Relaxed crystal structures

Pd2AgAl (P4/mmm), relaxed in r2SCAN:
{"group": "P4/mmm", "cell": {"a": 2.922, "c": 7.051}, "sites": [["Pd", "2g", 0, 0, 0.2832], ["Ag", "1c", 0.5, 0.5, 0], ["Al", "1d", 0.5, 0.5, 0.5]]}

Pd2AgAl (Fm-3m), relaxed in r2SCAN:
{"group": "Fm-3m", "cell": {"a": 6.226}, "sites": [["Al", "4a", 0, 0, 0], ["Ag", "4b", 0.5, 0.5, 0.5], ["Pd", "8c", 0.25, 0.25, 0.25]]}

MgPdAl (Imma), relaxed in r2SCAN:
{"group": "Imma", "cell": {"a": 5.194, "b": 5.447, "c": 7.015}, "sites": [["Mg", "4e", 0, 0.25, 0.6339], ["Pd", "4a", 0, 0, 0], ["Al", "4c", 0.25, 0.25, 0.25]]}

MgPdAl (P63/mmc), relaxed in r2SCAN:
{"group": "P6_3/mmc", "cell": {"a": 4.437, "c": 5.647}, "sites": [["Mg", "2a", 0, 0, 0], ["Pd", "2c", "1/3", "2/3", 0.25], ["Al", "2d", "1/3", "2/3", 0.75]]}
